Relaxed structures from a DFT study of Si substituting for Co at the coincidence interface of B20 CoSi(001) with Ta-terminated WC-type TaN(0001)

They can include metastable forms and reference structures, such as a clean host or a free molecule. Learned potentials proposed many of the starting structures, and made any amorphous part.

A periodic cell (Co79N63Si81Ta84), relaxed in r2SCAN with the first 74 atoms held:
307
Lattice="8.7644 0 0 -4.3822 17.5288 0 -0.3116 -1.0505 22.454" pbc="T T T"
Co 3.882 3.992 0.503
Co -0.502 4.121 0.508
Co 3.947 8.681 0.545
Co -0.561 8.758 0.528
Si 7.466 1.862 0.631
Si 3.067 6.29 0.577
Si -1.336 6.476 0.585
Si 2.982 1.716 0.663
Si 3.086 10.933 0.671
Si -1.466 11.014 0.71
Co -0.606 13.179 0.732
Co -0.593 17.106 0.742
Co 4.016 17.264 0.721
Co 4.055 13.082 0.756
Si 3.081 15.164 0.82
Si 1.692 13.062 0.906
Si -1.637 15.138 0.925
Si 1.684 17.248 0.906
Si 1.688 8.6 0.998
Si 1.69 4.043 1.128
Si 6.053 4.155 1.085
Co 0.833 6.434 1.306
Co 5.19 6.435 1.349
Si 6.054 8.641 1.275
Co 0.816 10.894 1.315
Co 5.2 1.917 1.366
Co 0.803 1.946 1.489
Co 0.853 15.151 1.524
Si -2.711 17.23 1.525
Co 5.17 10.843 1.577
Si -2.705 12.961 1.594
Co -3.662 15.147 1.78
N -0.018 4.941 19.437
N -0.019 -0.039 19.543
N 2.909 -0.026 19.532
N 5.828 0.007 19.532
N 7.292 2.448 19.5
N 1.429 2.474 19.473
N 4.379 2.505 19.486
N 2.913 4.954 19.464
N 5.825 4.983 19.461
N -1.473 7.415 19.494
N 1.437 7.44 19.463
N 4.38 7.473 19.518
N 0.001 9.927 19.483
N 2.921 9.933 19.542
N -2.922 9.959 19.544
N -1.463 12.439 19.6
N 1.44 12.474 19.552
N 4.381 12.469 19.633
N -2.93 14.991 19.624
N 0.008 15.025 19.561
N 2.909 14.967 19.618
Ta -1.467 4.138 20.834
Ta 2.89 1.722 20.862
Ta 2.886 6.648 20.875
Ta -1.422 9.074 20.869
Ta 4.372 -0.806 21.004
Ta 7.263 -0.847 20.96
Ta 0.023 1.628 21.005
Ta 5.803 1.726 21.044
Ta 1.437 4.118 21.017
Ta 4.364 4.226 20.956
Ta 0.008 6.552 20.969
Ta 5.821 6.644 21.05
Ta 1.441 9.048 21.025
Ta 4.381 9.159 21.033
Ta 0.008 11.543 21.02
Ta 2.894 11.606 20.99
Ta -1.439 14.159 20.99
Ta 1.46 -0.855 21.132
Ta 1.414 14.095 21.057
Ta -2.907 11.592 21.153
Ta 4.412 14.145 21.185
Co -1.392 5.434 2.608
Co 3.003 5.397 2.639
Co 7.351 0.993 2.731
Si 3.898 3.238 2.722
Si -0.524 3.276 2.726
Si -0.484 7.734 2.7
Si 3.865 7.711 2.711
Co 2.954 9.845 2.702
Co -1.381 9.895 2.741
Co 3.033 1.006 2.814
Si -0.46 12.107 2.866
Si 3.829 12.084 2.912
Co 2.945 14.163 2.883
Si -0.475 16.389 2.942
Co -1.378 14.209 2.978
Si 3.805 16.439 2.969
Si 0.863 5.486 3.445
Si 5.254 5.482 3.462
Si 0.85 9.902 3.522
Si 5.256 1.048 3.571
Si 0.841 1.073 3.629
Co 1.754 3.217 3.584
Co 6.125 3.21 3.57
Co 1.734 7.651 3.566
Co 6.129 7.656 3.56
Si 5.235 9.885 3.621
Si 0.857 14.224 3.708
Co -2.645 12.011 3.783
Co 1.716 12.003 3.781
Si -3.547 14.232 3.82
Co 1.724 16.349 3.807
Co -2.645 16.366 3.822
Co -0.453 4.176 4.816
Co 3.958 4.16 4.82
Si -1.318 6.323 4.848
Si 3.057 6.311 4.845
Co 3.918 8.548 4.878
Co -0.46 8.569 4.865
Co 3.951 -0.227 5.035
Co 8.293 -0.221 5.049
Si 3.063 1.912 4.957
Si 7.436 1.921 4.965
Si -1.317 10.693 5.04
Si 3.041 10.675 5.035
Co -0.456 12.913 5.083
Co 3.907 12.902 5.081
Si 3.036 15.05 5.146
Si -1.328 15.061 5.155
Si 1.691 4.125 5.657
Si 6.097 4.109 5.689
Co 0.801 6.365 5.715
Co 5.214 6.369 5.709
Si 1.679 8.503 5.73
Si 6.08 8.51 5.74
Co 0.811 1.971 5.802
Co 5.235 1.952 5.806
Si 1.662 -0.272 5.892
Co 0.798 10.718 5.907
Co 5.18 10.731 5.913
Si 1.678 12.851 5.939
Si 1.697 17.242 5.907
Si -2.702 12.858 5.95
Co -3.588 15.111 6.018
Co 0.814 15.095 5.998
Co 3.027 5.43 6.944
Si 3.916 3.291 7.012
Co -1.342 5.444 6.99
Co 3.009 1.056 7.102
Si -0.455 3.341 7.126
Si -0.492 7.674 7.127
Si 3.884 7.665 7.084
Co 2.979 9.779 7.147
Co 7.422 1.083 7.167
Co -1.384 9.786 7.155
Si -0.51 12.018 7.327
Si 3.869 12.016 7.341
Co -1.401 14.182 7.291
Co 2.989 14.172 7.282
Si -0.501 16.43 7.281
Si 3.873 16.446 7.357
Si 0.835 5.39 7.821
Si 5.32 5.487 7.795
Co 1.78 3.28 7.865
Co 1.707 7.577 7.934
Si 5.267 1.131 7.957
Si 0.839 1.163 8.003
Co 6.209 3.246 7.987
Co 6.122 7.61 7.951
Si 0.839 9.802 8.026
Si 5.258 9.834 8.024
Si 0.864 14.234 8.137
Co -2.656 16.443 8.14
Co 1.728 11.936 8.16
Co -2.641 11.962 8.195
Si -3.551 14.252 8.152
Co 1.763 16.388 8.171
Co 4.065 4.195 9.041
Si 3.079 6.28 9.186
Co 3.94 -0.118 9.326
Si 3.068 2.005 9.265
Si -1.323 6.324 9.333
Co 3.93 8.496 9.255
Co -0.465 8.479 9.387
Co 8.305 -0.139 9.542
Co -0.474 12.947 9.482
Co 3.886 12.933 9.525
Si 7.41 1.959 9.566
Si 3.038 10.577 9.648
Si -1.341 15.17 9.595
Si -1.335 10.677 9.735
Si 3.022 15.098 9.846
Si 2.167 4.199 10.011
Co 0.895 6.125 9.976
Co 5.115 6.312 10.03
Co 5.117 2.14 10.089
Co 0.905 2.277 10.084
Si 6.06 4.245 10.113
Si 1.773 8.288 10.094
Si 6.019 -0.079 10.21
Si 1.793 0.017 10.16
Si 6.04 8.364 10.151
Si 1.647 12.79 10.25
Si -2.709 12.965 10.248
Si -0.273 4.213 10.312
Co 0.849 10.507 10.287
Co 5.223 10.615 10.292
Co -3.495 15.248 10.322
Co 0.768 15.195 10.309
Ta 2.872 1.601 12.148
Ta 4.305 4.164 12.126
Ta 2.874 6.65 12.124
Ta -0.057 6.668 12.24
Ta 4.332 9.145 12.235
Ta -1.449 9.22 12.232
Ta -1.458 14.177 12.245
Ta -0.066 1.551 12.253
Ta 5.823 1.599 12.318
Ta 1.368 4.136 12.335
Ta 5.846 6.651 12.299
Ta 2.926 11.639 12.258
Ta -0.002 11.747 12.305
Ta 4.357 14.081 12.325
Ta 2.926 16.573 12.287
Ta -0.019 16.69 12.276
Ta 7.212 4.06 12.437
Ta 1.461 9.233 12.388
Ta -2.94 11.659 12.442
Ta 1.476 14.175 12.418
Ta -2.991 16.613 12.433
N 1.414 2.426 13.707
N 4.338 2.458 13.683
N 2.888 4.979 13.675
N 5.773 4.975 13.739
N -1.481 7.516 13.735
N 1.424 7.471 13.71
N 4.364 7.479 13.716
N -0.032 -0.075 13.817
N 5.815 -0.081 13.769
N 2.89 -0.047 13.757
N 7.28 2.427 13.812
N -0.063 4.991 13.765
N -0.023 10.021 13.771
N 2.925 9.987 13.78
N 5.825 9.965 13.764
N -1.469 12.506 13.811
N 1.448 12.472 13.807
N 4.379 12.464 13.847
N -2.936 14.941 13.801
N -0.021 14.995 13.78
N 2.925 14.958 13.839
Ta 2.893 1.623 15.145
Ta 4.342 4.129 15.127
Ta 2.896 6.639 15.126
Ta -0.026 1.612 15.194
Ta 5.81 1.614 15.19
Ta 1.429 4.129 15.158
Ta 7.27 4.129 15.203
Ta -0.026 6.648 15.16
Ta 5.813 6.643 15.165
Ta -1.476 9.149 15.181
Ta 1.445 9.144 15.202
Ta 4.367 9.139 15.187
Ta 2.911 11.646 15.229
Ta -0.013 11.654 15.226
Ta -1.472 14.149 15.231
Ta -2.939 16.639 15.245
Ta -0.023 16.648 15.205
Ta 2.9 16.64 15.226
Ta -2.931 11.645 15.26
Ta 1.447 14.144 15.256
Ta 4.371 14.138 15.262
N 2.902 -0.046 16.649
N 7.279 2.445 16.632
N 1.437 2.458 16.61
N 4.355 2.463 16.602
N -0.016 4.967 16.605
N 2.898 4.965 16.583
N 5.806 4.97 16.603
N -1.483 7.467 16.612
N 1.444 7.466 16.605
N 4.361 7.47 16.611
N -0.012 9.974 16.644
N -0.018 -0.054 16.671
N 5.822 -0.047 16.656
N 2.913 9.973 16.654
N 5.826 9.971 16.659
N -1.473 12.48 16.694
N 1.452 12.475 16.686
N 4.372 12.476 16.709
N -2.935 14.973 16.707
N -0.016 14.983 16.683
N 2.913 14.974 16.702
Ta 2.903 1.63 18.047
Ta -1.485 4.128 18.037
Ta 1.443 4.13 18.049
Ta 4.362 4.138 18.039
Ta -0.016 6.626 18.048
Ta 2.906 6.63 18.033
Ta -0.02 1.621 18.082
Ta 5.822 1.631 18.084
Ta 5.822 6.635 18.067
Ta -1.475 9.128 18.066
Ta 1.453 9.13 18.085
Ta 4.373 9.136 18.099
Ta -0.009 11.636 18.118
Ta 2.915 11.636 18.129
Ta -1.469 14.145 18.146
Ta 1.45 14.147 18.145
Ta -2.937 16.65 18.144
Ta 2.906 16.649 18.118
Ta -0.015 16.662 18.109
Ta -2.931 11.64 18.162
Ta 4.373 14.142 18.186

A periodic cell (Co79N63Si81Ta84), relaxed in r2SCAN with the first 74 atoms held:
307
Lattice="8.7644 0 0 -4.3822 17.5288 0 -0.3116 -1.0505 22.454" pbc="T T T"
Co 3.882 3.992 0.503
Co -0.502 4.121 0.508
Co 3.947 8.681 0.545
Co -0.561 8.758 0.528
Si 7.466 1.862 0.631
Si 3.067 6.29 0.577
Si -1.336 6.476 0.585
Si 2.982 1.716 0.663
Si 3.086 10.933 0.671
Si -1.466 11.014 0.71
Co -0.606 13.179 0.732
Co -0.593 17.106 0.742
Co 4.016 17.264 0.721
Co 4.055 13.082 0.756
Si 3.081 15.164 0.82
Si 1.692 13.062 0.906
Si -1.637 15.138 0.925
Si 1.684 17.248 0.906
Si 1.688 8.6 0.998
Si 1.69 4.043 1.128
Si 6.053 4.155 1.085
Co 0.833 6.434 1.306
Co 5.19 6.435 1.349
Si 6.054 8.641 1.275
Co 0.816 10.894 1.315
Co 5.2 1.917 1.366
Co 0.803 1.946 1.489
Co 0.853 15.151 1.524
Si -2.711 17.23 1.525
Co 5.17 10.843 1.577
Si -2.705 12.961 1.594
Co -3.662 15.147 1.78
N -0.018 4.941 19.437
N -0.019 -0.039 19.543
N 2.909 -0.026 19.532
N 5.828 0.007 19.532
N 7.292 2.448 19.5
N 1.429 2.474 19.473
N 4.379 2.505 19.486
N 2.913 4.954 19.464
N 5.825 4.983 19.461
N -1.473 7.415 19.494
N 1.437 7.44 19.463
N 4.38 7.473 19.518
N 0.001 9.927 19.483
N 2.921 9.933 19.542
N -2.922 9.959 19.544
N -1.463 12.439 19.6
N 1.44 12.474 19.552
N 4.381 12.469 19.633
N -2.93 14.991 19.624
N 0.008 15.025 19.561
N 2.909 14.967 19.618
Ta -1.467 4.138 20.834
Ta 2.89 1.722 20.862
Ta 2.886 6.648 20.875
Ta -1.422 9.074 20.869
Ta 4.372 -0.806 21.004
Ta 7.263 -0.847 20.96
Ta 0.023 1.628 21.005
Ta 5.803 1.726 21.044
Ta 1.437 4.118 21.017
Ta 4.364 4.226 20.956
Ta 0.008 6.552 20.969
Ta 5.821 6.644 21.05
Ta 1.441 9.048 21.025
Ta 4.381 9.159 21.033
Ta 0.008 11.543 21.02
Ta 2.894 11.606 20.99
Ta -1.439 14.159 20.99
Ta 1.46 -0.855 21.132
Ta 1.414 14.095 21.057
Ta -2.907 11.592 21.153
Ta 4.412 14.145 21.185
Co -1.394 5.439 2.614
Co 2.999 5.4 2.642
Co 7.342 1.007 2.736
Si 3.891 3.245 2.733
Si -0.528 3.284 2.737
Si -0.487 7.734 2.692
Si 3.865 7.715 2.704
Co -1.38 9.904 2.733
Co 2.957 9.855 2.7
Co 3.023 1.02 2.821
Si -0.459 12.127 2.856
Si 3.831 12.099 2.906
Co 2.942 14.178 2.886
Si -0.48 16.407 2.945
Co -1.384 14.226 2.978
Si 3.802 16.453 2.966
Si 0.855 5.491 3.452
Si 5.25 5.486 3.466
Si 0.854 9.921 3.507
Si 0.834 1.096 3.639
Si 5.247 1.074 3.585
Co 1.741 3.234 3.6
Co 6.118 3.23 3.585
Co 1.738 7.657 3.557
Co 6.127 7.656 3.559
Si 5.243 9.902 3.616
Si 0.853 14.252 3.709
Co -2.65 12.04 3.772
Co 1.714 12.031 3.768
Si -3.55 14.259 3.823
Co -2.654 16.393 3.829
Co 1.715 16.378 3.806
Co -0.472 4.192 4.846
Co 3.948 4.179 4.84
Si 3.057 6.325 4.842
Co -0.445 8.579 4.832
Si -1.319 6.337 4.873
Co 3.925 8.568 4.861
Co 3.928 -0.194 5.044
Co 8.287 -0.192 5.044
Si 3.045 1.94 4.978
Si 7.419 1.944 4.974
Si -1.302 10.724 4.984
Si 3.044 10.704 5.014
Co -0.46 12.946 5.07
Co 3.903 12.931 5.072
Si 3.026 15.084 5.143
Si -1.337 15.095 5.158
Si 6.09 4.143 5.719
Si 1.664 4.151 5.684
Co 0.809 6.383 5.706
Co 5.216 6.388 5.715
Si 1.689 8.534 5.702
Si 6.083 8.521 5.727
Co 0.787 2.011 5.835
Co 5.21 1.993 5.83
Si 1.65 -0.229 5.906
Si 6.055 -0.25 5.904
Co 0.798 10.762 5.879
Co 5.189 10.779 5.893
Si -2.697 12.899 5.94
Si 1.669 12.888 5.926
Co 0.798 15.137 5.998
Co -3.601 15.154 6.016
Co -1.347 5.494 7.047
Co 3.001 5.464 6.953
Si 3.914 7.709 7.041
Co -1.36 9.808 7.027
Co 2.973 1.109 7.144
Co 7.374 1.107 7.145
Si 3.881 3.322 7.051
Si -0.461 7.736 7.105
Co 2.982 9.83 7.111
Si -0.516 3.342 7.177
Si -0.516 12.049 7.331
Si 3.861 12.055 7.312
Co -1.411 14.224 7.29
Co 2.969 14.213 7.271
Si -0.522 16.48 7.298
Si 3.853 16.499 7.367
Si 5.284 5.541 7.816
Co 1.714 3.337 7.912
Si 0.834 5.536 7.871
Co 1.748 7.661 7.9
Si 0.793 1.207 8.036
Si 5.255 1.183 8.004
Co 6.157 3.28 8.004
Co 6.221 7.634 8.05
Si 0.782 9.778 7.997
Si 5.377 9.901 7.989
Co 1.687 11.968 8.146
Si -3.563 14.309 8.135
Si 0.848 14.28 8.128
Co -2.619 12.021 8.208
Co 1.742 16.44 8.178
Co -2.679 16.49 8.157
Co 3.976 4.257 9.07
Si 3.057 6.327 9.146
Co 4.032 8.592 9.124
Si 3.028 2.079 9.333
Co 3.901 -0.062 9.353
Co -0.472 4.266 9.382
Co 8.252 -0.023 9.546
Si 3.05 10.673 9.526
Co 3.86 12.989 9.467
Co -0.503 13.067 9.522
Si -1.395 6.286 9.608
Si -1.37 15.255 9.635
Si 2.992 15.155 9.82
Si 7.392 2.146 9.932
Si 1.948 4.313 9.949
Co 5.06 2.204 10.14
Si 6 4.31 10.063
Co 0.937 6.433 10.062
Co 5.035 6.406 10.053
Si 2.139 8.409 10.109
Si -1.386 11.057 10.099
Si 5.993 -0.032 10.211
Si 1.728 0.09 10.181
Co 0.925 2.284 10.159
Si -0.266 8.396 10.228
Si 5.993 8.443 10.185
Co 0.789 10.415 10.214
Si 1.646 12.821 10.229
Co 5.214 10.64 10.257
Si -2.808 13.079 10.255
Co 0.76 15.22 10.318
Co -3.549 15.305 10.328
Ta 4.337 4.143 12.13
Ta 2.901 1.583 12.166
Ta 2.883 6.569 12.159
Ta 4.288 9.113 12.22
Ta 2.913 11.603 12.238
Ta -1.443 14.168 12.24
Ta -0.022 1.502 12.279
Ta 5.842 1.576 12.339
Ta 7.311 4.023 12.271
Ta 1.373 4.114 12.307
Ta -0.089 6.582 12.309
Ta 5.861 6.601 12.291
Ta -1.501 9.251 12.289
Ta 0.027 11.74 12.331
Ta 4.348 14.068 12.336
Ta 2.928 16.558 12.278
Ta -0.008 16.672 12.288
Ta 1.432 9.164 12.396
Ta -2.956 11.666 12.438
Ta 1.483 14.164 12.416
Ta -2.964 16.585 12.441
N 1.44 2.405 13.71
N 4.357 2.439 13.686
N 2.894 4.948 13.681
N 5.816 4.923 13.694
N 1.419 7.444 13.725
N 4.361 7.45 13.701
N -1.484 7.497 13.742
N -0.013 -0.105 13.827
N 2.905 -0.066 13.772
N 5.827 -0.095 13.777
N 7.298 2.42 13.771
N -0.046 4.958 13.765
N -0.032 10.008 13.783
N 2.906 9.959 13.761
N 5.793 9.958 13.774
N -1.47 12.489 13.802
N 1.456 12.459 13.817
N 4.368 12.45 13.846
N -2.934 14.921 13.811
N 2.928 14.946 13.839
N -0.015 14.979 13.786
Ta 2.905 1.61 15.15
Ta 4.359 4.111 15.119
Ta 2.9 6.619 15.131
Ta -0.015 1.6 15.191
Ta 5.824 1.602 15.188
Ta 1.439 4.109 15.153
Ta 7.279 4.107 15.162
Ta -0.027 6.627 15.175
Ta 5.817 6.621 15.157
Ta -1.485 9.136 15.191
Ta 1.439 9.127 15.205
Ta 4.359 9.121 15.183
Ta -0.015 11.642 15.233
Ta 2.908 11.63 15.226
Ta -1.469 14.135 15.233
Ta -0.015 16.636 15.212
Ta 2.908 16.628 15.227
Ta -2.937 11.633 15.259
Ta 1.451 14.132 15.259
Ta 4.372 14.125 15.265
Ta -2.931 16.624 15.251
N 1.445 2.448 16.61
N 7.287 2.44 16.622
N 4.364 2.455 16.601
N -0.015 4.948 16.6
N 2.903 4.951 16.581
N 5.817 4.955 16.59
N -1.486 7.454 16.614
N 1.444 7.454 16.608
N 4.364 7.457 16.607
N -0.014 9.963 16.647
N -0.013 -0.063 16.672
N 2.908 -0.055 16.654
N 5.829 -0.055 16.658
N 2.91 9.96 16.652
N 5.821 9.96 16.658
N -1.474 12.47 16.694
N 1.453 12.465 16.686
N 4.37 12.465 16.709
N -2.933 14.963 16.709
N -0.014 14.973 16.686
N 2.916 14.965 16.704
Ta 2.907 1.626 18.049
Ta -1.482 4.121 18.029
Ta 1.445 4.125 18.048
Ta 4.366 4.132 18.036
Ta -0.016 6.618 18.049
Ta 2.908 6.623 18.034
Ta -0.017 1.616 18.08
Ta 5.826 1.628 18.082
Ta 5.823 6.628 18.064
Ta -1.476 9.121 18.068
Ta 1.452 9.124 18.086
Ta 4.372 9.129 18.099
Ta -0.009 11.631 18.12
Ta 2.914 11.63 18.129
Ta -1.468 14.14 18.148
Ta 1.451 14.142 18.146
Ta -2.935 16.645 18.147
Ta 2.908 16.645 18.12
Ta -0.012 16.658 18.111
Ta -2.932 11.634 18.162
Ta 4.374 14.137 18.187

A periodic cell (Co79N63Si81Ta84), relaxed in r2SCAN with the first 74 atoms held:
307
Lattice="8.7644 0 0 -4.3822 17.5288 0 -0.3116 -1.0505 22.454" pbc="T T T"
Co 3.882 3.992 0.503
Co -0.502 4.121 0.508
Co 3.947 8.681 0.545
Co -0.561 8.758 0.528
Si 7.466 1.862 0.631
Si 3.067 6.29 0.577
Si -1.336 6.476 0.585
Si 2.982 1.716 0.663
Si 3.086 10.933 0.671
Si -1.466 11.014 0.71
Co -0.606 13.179 0.732
Co -0.593 17.106 0.742
Co 4.016 17.264 0.721
Co 4.055 13.082 0.756
Si 3.081 15.164 0.82
Si 1.692 13.062 0.906
Si -1.637 15.138 0.925
Si 1.684 17.248 0.906
Si 1.688 8.6 0.998
Si 1.69 4.043 1.128
Si 6.053 4.155 1.085
Co 0.833 6.434 1.306
Co 5.19 6.435 1.349
Si 6.054 8.641 1.275
Co 0.816 10.894 1.315
Co 5.2 1.917 1.366
Co 0.803 1.946 1.489
Co 0.853 15.151 1.524
Si -2.711 17.23 1.525
Co 5.17 10.843 1.577
Si -2.705 12.961 1.594
Co -3.662 15.147 1.78
N -0.018 4.941 19.437
N -0.019 -0.039 19.543
N 2.909 -0.026 19.532
N 5.828 0.007 19.532
N 7.292 2.448 19.5
N 1.429 2.474 19.473
N 4.379 2.505 19.486
N 2.913 4.954 19.464
N 5.825 4.983 19.461
N -1.473 7.415 19.494
N 1.437 7.44 19.463
N 4.38 7.473 19.518
N 0.001 9.927 19.483
N 2.921 9.933 19.542
N -2.922 9.959 19.544
N -1.463 12.439 19.6
N 1.44 12.474 19.552
N 4.381 12.469 19.633
N -2.93 14.991 19.624
N 0.008 15.025 19.561
N 2.909 14.967 19.618
Ta -1.467 4.138 20.834
Ta 2.89 1.722 20.862
Ta 2.886 6.648 20.875
Ta -1.422 9.074 20.869
Ta 4.372 -0.806 21.004
Ta 7.263 -0.847 20.96
Ta 0.023 1.628 21.005
Ta 5.803 1.726 21.044
Ta 1.437 4.118 21.017
Ta 4.364 4.226 20.956
Ta 0.008 6.552 20.969
Ta 5.821 6.644 21.05
Ta 1.441 9.048 21.025
Ta 4.381 9.159 21.033
Ta 0.008 11.543 21.02
Ta 2.894 11.606 20.99
Ta -1.439 14.159 20.99
Ta 1.46 -0.855 21.132
Ta 1.414 14.095 21.057
Ta -2.907 11.592 21.153
Ta 4.412 14.145 21.185
Co -1.409 5.442 2.616
Co 2.985 5.404 2.647
Co 7.332 1 2.73
Si 3.876 3.246 2.727
Si -0.54 3.283 2.728
Si -0.5 7.733 2.707
Si 3.851 7.71 2.716
Co 2.942 9.847 2.704
Co -1.392 9.897 2.745
Co 3.013 1.017 2.819
Si -0.472 12.11 2.867
Si 3.82 12.086 2.91
Co 2.933 14.167 2.883
Si -0.494 16.395 2.942
Co -1.393 14.215 2.982
Si 3.792 16.443 2.961
Si 0.838 5.493 3.458
Si 5.23 5.489 3.472
Si 0.834 9.905 3.527
Si 0.82 1.086 3.632
Si 5.233 1.062 3.571
Co 1.723 3.235 3.594
Co 6.099 3.228 3.566
Co 1.716 7.654 3.576
Co 6.11 7.656 3.574
Si 5.223 9.887 3.625
Si 0.841 14.231 3.708
Co -2.658 12.018 3.785
Co 1.701 12.012 3.777
Si -3.562 14.242 3.823
Co -2.667 16.378 3.826
Co 1.703 16.358 3.792
Co -0.496 4.183 4.832
Co 3.915 4.173 4.839
Si 7.402 1.935 4.949
Si -1.351 6.328 4.878
Si 3.025 6.319 4.864
Co -0.486 8.572 4.876
Co 3.9 8.556 4.886
Co 3.916 -0.207 5.034
Co 8.267 -0.21 5.037
Si 3.02 1.935 4.959
Si -1.337 10.7 5.042
Si 3.022 10.685 5.031
Co -0.481 12.928 5.082
Co 3.885 12.917 5.078
Si 3.01 15.06 5.141
Si -1.355 15.077 5.16
Si 1.632 4.148 5.681
Si 6.054 4.132 5.687
Co 0.764 6.379 5.737
Co 5.176 6.377 5.734
Si 1.649 8.518 5.734
Co 0.756 1.997 5.812
Co 5.193 2.001 5.806
Si 6.057 8.514 5.762
Si 1.624 -0.252 5.896
Co 0.773 10.739 5.905
Co 5.16 10.749 5.912
Si 1.654 12.871 5.934
Si 1.666 17.244 5.871
Si -2.723 12.88 5.951
Co -3.619 15.134 6.022
Co 0.781 15.115 5.998
Si 3.852 3.314 7.045
Co -1.427 5.431 7.014
Co 2.974 5.446 6.982
Co 2.953 1.09 7.098
Co 7.35 1.093 7.113
Si 3.862 7.686 7.096
Co 2.952 9.805 7.138
Si -0.577 3.316 7.165
Si -0.547 7.672 7.164
Co -1.409 9.803 7.157
Si -0.539 12.043 7.327
Si 3.843 12.044 7.334
Co -1.433 14.212 7.299
Co 2.955 14.2 7.284
Si -0.55 16.453 7.297
Si 3.825 16.47 7.359
Si 5.238 5.516 7.838
Si 5.222 1.08 7.864
Co 1.651 3.327 7.876
Si 0.776 5.492 7.867
Co 1.669 7.622 7.927
Si 0.742 1.179 7.996
Co 6.121 7.604 8.012
Si 0.807 9.831 8.02
Si 5.248 9.869 8.014
Co 6.129 3.152 8.147
Si 0.827 14.253 8.137
Co -2.663 11.996 8.196
Co 1.694 11.967 8.152
Si -3.58 14.289 8.155
Co 1.699 16.418 8.165
Co -2.683 16.48 8.164
Co 4.012 4.165 9.124
Si 2.837 2.006 9.195
Si 3.025 6.319 9.193
Co 3.912 8.56 9.223
Co 3.928 0.036 9.379
Co -0.532 4.276 9.353
Co -0.503 8.538 9.407
Co 8.209 -0.03 9.505
Co -0.509 12.978 9.493
Co 3.856 12.974 9.508
Si 3.015 10.633 9.619
Si -1.384 15.212 9.627
Si -1.341 6.423 9.814
Si -1.357 10.729 9.771
Si 2.983 15.12 9.844
Si 1.959 4.263 9.941
Si 7.409 2.145 9.957
Si 4.904 2.263 10.101
Si 6.064 4.477 10.072
Co 0.943 6.263 10.077
Co 5.003 6.415 10.054
Si 1.8 8.365 10.07
Si 5.983 8.461 10.144
Si 6.01 -0.173 10.239
Si 1.665 0.051 10.191
Co 0.889 2.269 10.171
Co 0.838 10.524 10.288
Co 5.184 10.677 10.283
Si 1.621 12.799 10.252
Si -2.751 12.998 10.252
Co 0.73 15.197 10.323
Co -3.548 15.298 10.329
Ta 4.362 4.12 12.105
Ta 2.906 6.624 12.133
Ta 2.886 1.566 12.168
Ta 4.332 9.138 12.231
Ta -1.44 9.239 12.229
Ta -1.448 14.166 12.246
Ta -0.007 1.503 12.289
Ta 5.877 1.576 12.304
Ta 1.408 4.134 12.305
Ta 7.335 4.06 12.255
Ta 5.885 6.637 12.282
Ta -0.036 6.655 12.275
Ta 2.929 11.631 12.252
Ta 0.003 11.745 12.316
Ta 4.358 14.073 12.337
Ta 2.959 16.546 12.292
Ta -0.013 16.674 12.3
Ta 1.463 9.22 12.391
Ta -2.934 11.658 12.441
Ta 1.486 14.166 12.427
Ta -2.957 16.576 12.463
N 1.451 2.41 13.708
N 4.365 2.447 13.677
N 7.311 2.434 13.745
N 5.838 4.939 13.673
N -0.024 4.988 13.737
N 2.917 4.968 13.659
N -1.468 7.51 13.734
N 1.45 7.47 13.719
N 4.38 7.467 13.698
N -0.003 -0.099 13.837
N 2.913 -0.059 13.777
N 5.838 -0.091 13.768
N -0.017 10.017 13.775
N 2.931 9.981 13.775
N 5.833 9.96 13.763
N -1.462 12.499 13.819
N 1.455 12.466 13.814
N -2.929 14.922 13.823
N 2.938 14.949 13.847
N -0.009 14.984 13.79
N 4.386 12.454 13.851
Ta 1.452 4.121 15.143
Ta 4.373 4.121 15.107
Ta 7.293 4.121 15.147
Ta 2.916 6.63 15.121
Ta 5.833 6.631 15.149
Ta -0.008 1.609 15.19
Ta 2.917 1.618 15.15
Ta 5.832 1.613 15.175
Ta -0.009 6.64 15.158
Ta -1.469 9.141 15.18
Ta 1.455 9.136 15.202
Ta 4.378 9.13 15.182
Ta -0.006 11.647 15.231
Ta 2.918 11.638 15.23
Ta -1.462 14.14 15.239
Ta -0.006 16.643 15.214
Ta 2.915 16.635 15.231
Ta -2.924 11.637 15.262
Ta 1.456 14.137 15.261
Ta 4.38 14.129 15.271
Ta -2.924 16.63 15.259
N 7.291 2.448 16.613
N 1.452 2.457 16.606
N 4.373 2.462 16.595
N -0.006 4.957 16.59
N 2.914 4.958 16.574
N 5.827 4.96 16.581
N -1.474 7.459 16.608
N 1.455 7.459 16.604
N 4.375 7.462 16.604
N -0.006 9.967 16.645
N -0.009 -0.056 16.674
N 2.915 -0.048 16.656
N 5.834 -0.047 16.655
N 2.921 9.966 16.654
N 5.832 9.963 16.658
N -1.468 12.474 16.698
N 1.458 12.469 16.689
N 4.377 12.469 16.713
N -2.928 14.966 16.714
N -0.008 14.978 16.688
N 2.92 14.969 16.707
Ta 2.911 1.63 18.048
Ta -1.477 4.125 18.022
Ta 1.45 4.129 18.044
Ta 4.371 4.136 18.031
Ta -0.011 6.621 18.044
Ta 2.913 6.625 18.03
Ta -0.014 1.621 18.078
Ta 5.829 1.632 18.078
Ta 5.828 6.63 18.06
Ta -1.471 9.123 18.065
Ta 1.457 9.126 18.085
Ta 4.377 9.131 18.098
Ta -0.005 11.632 18.119
Ta 2.918 11.632 18.13
Ta -1.465 14.142 18.15
Ta 1.454 14.144 18.147
Ta -2.932 16.649 18.149
Ta 2.911 16.649 18.12
Ta -0.009 16.662 18.112
Ta -2.928 11.636 18.163
Ta 4.377 14.139 18.189
